Relaxed crystal structures

Pb4MgTiNb2O12 (Pmm2), relaxed in r2SCAN:
{"group": "Pmm2", "cell": {"a": 5.717, "b": 7.947, "c": 5.817}, "sites": [["Pb", "2g", 0, 0.2451, 0], ["Pb", "2h", 0.5, 0.2304, 0.4946], ["Mg", "1a", 0, 0, 0.4503], ["Ti", "1d", 0.5, 0.5, 0.9714], ["Nb", "1b", 0, 0.5, 0.4716], ["Nb", "1c", 0.5, 0, 0.947], ["O", "2e", 0.248, 0, 0.1648], ["O", "2e", 0.2705, 0, 0.6753], ["O", "2f", 0.2497, 0.5, 0.165], ["O", "2f", 0.2534, 0.5, 0.675], ["O", "2g", 0, 0.2601, 0.4023], ["O", "2h", 0.5, 0.2539, 0.9184]]}

PbSiO3 (P212121), relaxed in r2SCAN:
{"group": "P2_12_12_1", "cell": {"a": 4.723, "b": 5.473, "c": 12.224}, "sites": [["Pb", "4a", 0.2022, 0.8067, 0.3487], ["Si", "4a", 0.7857, 0.3097, 0.4281], ["O", "4a", 0.9485, 0.2233, 0.5409], ["O", "4a", 0.8748, 0.1354, 0.3266], ["O", "4a", 0.8284, 0.5952, 0.4039]]}

PbSiO3 (R3m), relaxed in r2SCAN:
{"group": "R3m", "cell": {"a": 12.061, "c": 6.425}, "sites": [["Pb", "9b", 0.1051, 0.8949, 0], ["Si", "9b", 0.2534, 0.7466, 0.1079], ["O", "9b", 0.072, 0.928, 0.506], ["O", "9b", 0.1853, 0.8147, 0.2202], ["O", "9b", 0.2453, 0.7547, 0.8528]]}

PbSiO3 (I-4), relaxed in r2SCAN:
{"group": "I-4", "cell": {"a": 11.716, "c": 5.15}, "sites": [["Pb", "8g", 0.1496, 0.35, 0.4858], ["Si", "8g", 0.0806, 0.1581, -0.0205], ["O", "8g", 0.9626, 0.1304, 0.1404], ["O", "8g", 0.1814, 0.2065, 0.17], ["O", "8g", 0.0494, 0.25, 0.7603]]}

BaPbSiO3(SeO3) (P1), relaxed in r2SCAN:
{"group": "P1", "cell": {"a": 4.727, "b": 5.633, "c": 12.8, "alpha": 80.69, "beta": 80.62, "gamma": 90.46}, "sites": [["Pb", "1a", 0.2734, 0.6067, 0.8527], ["Pb", "1a", 0.6466, 0.4589, 0.1312], ["Ba", "1a", 0.9453, 0.2083, 0.6525], ["Ba", "1a", 0.1421, 0.8334, 0.3383], ["Si", "1a", 0.8252, 0.0689, 0.9191], ["Si", "1a", 0.257, 0.9911, 0.0715], ["Se", "1a", 0.5129, 0.7318, 0.5787], ["Se", "1a", 0.5713, 0.3077, 0.4113], ["O", "1a", 0.938, 1.0067, 0.0351], ["O", "1a", 0.9135, 0.8742, 0.8413], ["O", "1a", 0.916, 0.3357, 0.8554], ["O", "1a", 0.4736, 0.0581, 0.9558], ["O", "1a", 0.2822, 0.1794, 0.152], ["O", "1a", 0.2863, 0.721, 0.1323], ["O", "1a", 0.4172, 0.4867, 0.6779], ["O", "1a", 0.4394, 0.9577, 0.6503], ["O", "1a", 0.8757, 0.7291, 0.5592], ["O", "1a", 0.6442, 0.5494, 0.3085], ["O", "1a", 0.6475, 0.0742, 0.3454], ["O", "1a", 0.2078, 0.2986, 0.4347]]}

SrPbSiO3(SeO3) (Cm), relaxed in r2SCAN:
{"group": "Cm", "cell": {"a": 24.471, "b": 5.541, "c": 4.546, "beta": 99.58}, "sites": [["Sr", "2a", 0, 0, 0], ["Sr", "2a", 0.3406, 0, 0.8117], ["Pb", "2a", 0.5964, 0, 0.67], ["Pb", "2a", 0.7436, 0, 0.3007], ["Si", "2a", 0.1302, 0, 0.16], ["Si", "2a", 0.2103, 0, 0.7317], ["Se", "2a", 0.4598, 0, 0.4369], ["Se", "2a", 0.8808, 0, 0.3793], ["O", "2a", 0.1481, 0, 0.526], ["O", "2a", 0.1923, 0, 0.0657], ["O", "2a", 0.4477, 0, 0.0597], ["O", "2a", 0.8941, 0, 0.7566], ["O", "4b", 0.0048, 0.2644, 0.5187], ["O", "4b", 0.0933, 0.2354, 0.0623], ["O", "4b", 0.2471, 0.2356, 0.7004], ["O", "4b", 0.3356, 0.2643, 0.3077]]}

CaPb2TeO6 (P21/c), relaxed in r2SCAN:
{"group": "P2_1/n", "cell": {"a": 5.823, "b": 5.904, "c": 8.293, "beta": 90.02}, "sites": [["Pb", "4e", 0.5056, 0.5314, 0.2515], ["Ca", "2c", 0, 0.5, 0], ["Te", "2b", 0.5, 0, 0], ["O", "4e", 0.236, 0.1923, 0.9658], ["O", "4e", 0.3108, 0.7371, 0.9593], ["O", "4e", 0.4272, 0.9783, 0.2271]]}

BaPbSiO3(SeO3) (Cm), relaxed in r2SCAN:
{"group": "Cm", "cell": {"a": 25.146, "b": 5.663, "c": 4.582, "beta": 100.17}, "sites": [["Pb", "2a", 0.012, 0, 0.01], ["Pb", "2a", 0.3518, 0, 0.8959], ["Ba", "2a", 0.6079, 0, 0.6483], ["Ba", "2a", 0.7557, 0, 0.2909], ["Si", "2a", 0.1422, 0, 0.2388], ["Si", "2a", 0.22, 0, 0.8141], ["Se", "2a", 0.4681, 0, 0.5106], ["Se", "2a", 0.8951, 0, 0.3975], ["O", "2a", 0.1586, 0, 0.607], ["O", "2a", 0.2034, 0, 0.1506], ["O", "2a", 0.4556, 0, 0.1363], ["O", "2a", 0.907, 0, 0.7718], ["O", "4b", 0.0123, 0.2667, 0.5847], ["O", "4b", 0.109, 0.2363, 0.1398], ["O", "4b", 0.253, 0.2368, 0.7812], ["O", "4b", 0.351, 0.2662, 0.3233]]}

BaPbSiO3(SeO3) (P1), relaxed in r2SCAN:
{"group": "P1", "cell": {"a": 4.654, "b": 5.604, "c": 13.038, "alpha": 78.13, "beta": 80.05, "gamma": 90.78}, "sites": [["Pb", "1a", 0.2734, 0.6067, 0.8527], ["Ba", "1a", 0.7456, 0.3898, 0.141], ["Pb", "1a", 0.9775, 0.1391, 0.6528], ["Ba", "1a", 0.1606, 0.7928, 0.3432], ["Si", "1a", 0.8004, 0.0515, 0.9311], ["Si", "1a", 0.2305, 0.9166, 0.0792], ["Se", "1a", 0.4808, 0.6688, 0.5884], ["Se", "1a", 0.5934, 0.2558, 0.4252], ["O", "1a", 0.9048, -0.0893, 0.042], ["O", "1a", 0.9366, 0.9241, 0.8339], ["O", "1a", 0.8632, 0.3421, 0.9124], ["O", "1a", 0.4459, -0.0134, 0.9601], ["O", "1a", 0.2465, 0.1197, 0.1479], ["O", "1a", 0.2625, 0.6483, 0.1454], ["O", "1a", 0.3691, 0.4122, 0.6864], ["O", "1a", 0.3887, 0.883, 0.6644], ["O", "1a", 0.8461, 0.6814, 0.5744], ["O", "1a", 0.6659, 0.5297, 0.3387], ["O", "1a", 0.6685, 0.0595, 0.3418], ["O", "1a", 0.2206, 0.238, 0.4501]]}
